Relaxed structures: Mg4PbP2As2

One point defect at a time was put into Mg4PbP2As2: Pb-on-As antisite (8-fold site); Mg-on-Pb antisite. The perfect cell has 36 atoms. Its lattice was held, and the atoms relaxed.

A neutral Pb-on-As antisite (8-fold site) in Mg4PbP2As2 (P4/mmm), 36-atom cell, relaxed in r2SCAN (VASP):
{"group": "I4/mmm", "cell": {"a": 8.79, "c": 22.867}, "sites": [["As", "2b", 0, 0, 0.5], ["As", "4c", 0, 0.5, 0], ["As", "4d", 0, 0.5, 0.25], ["As", "4e", 0, 0, 0.2708], ["Mg", "16n", 0, 0.2479, 0.4262], ["Mg", "16n", 0, 0.2567, 0.0773], ["P", "16m", 0.2477, 0.2477, 0.3751], ["Pb", "2a", 0, 0, 0], ["Pb", "8f", 0.25, 0.25, 0.25]]}

A neutral Pb-on-As antisite (8-fold site) in Mg4PbP2As2 (P4/mmm), 36-atom cell, relaxed in PBEsol (VASP):
{"group": "I4/mmm", "cell": {"a": 8.755, "c": 22.799}, "sites": [["As", "2b", 0, 0, 0.5], ["As", "4c", 0, 0.5, 0], ["As", "4d", 0, 0.5, 0.25], ["As", "4e", 0, 0, 0.2752], ["Mg", "16n", 0, 0.2476, 0.4259], ["Mg", "16n", 0, 0.2574, 0.078], ["P", "16m", 0.2474, 0.2474, 0.3734], ["Pb", "2a", 0, 0, 0], ["Pb", "8f", 0.25, 0.25, 0.25]]}

A neutral Mg-on-Pb antisite in Mg4PbP2As2 (P4/mmm), 36-atom cell, relaxed in r2SCAN (VASP):
{"group": "I4/mmm", "cell": {"a": 8.79, "c": 22.867}, "sites": [["As", "8f", 0.25, 0.25, 0.25], ["As", "8h", 0.2474, 0.2474, 0], ["Mg", "2b", 0, 0, 0.5], ["Mg", "16n", 0, 0.2481, 0.3265], ["Mg", "16n", 0, 0.2506, 0.1767], ["P", "4e", 0, 0, 0.1268], ["P", "4e", 0, 0, 0.3811], ["P", "8g", 0, 0.5, 0.1264], ["Pb", "2a", 0, 0, 0], ["Pb", "4c", 0, 0.5, 0]]}

A neutral Mg-on-Pb antisite in Mg4PbP2As2 (P4/mmm), 36-atom cell, relaxed in PBEsol (VASP):
{"group": "I4/mmm", "cell": {"a": 8.755, "c": 22.799}, "sites": [["As", "8f", 0.25, 0.25, 0.25], ["As", "8h", 0.2488, 0.2488, 0], ["Mg", "2b", 0, 0, 0.5], ["Mg", "16n", 0, 0.248, 0.3268], ["Mg", "16n", 0, 0.2505, 0.1762], ["P", "4e", 0, 0, 0.1251], ["P", "4e", 0, 0, 0.3824], ["P", "8g", 0, 0.5, 0.1247], ["Pb", "2a", 0, 0, 0], ["Pb", "4c", 0, 0.5, 0]]}
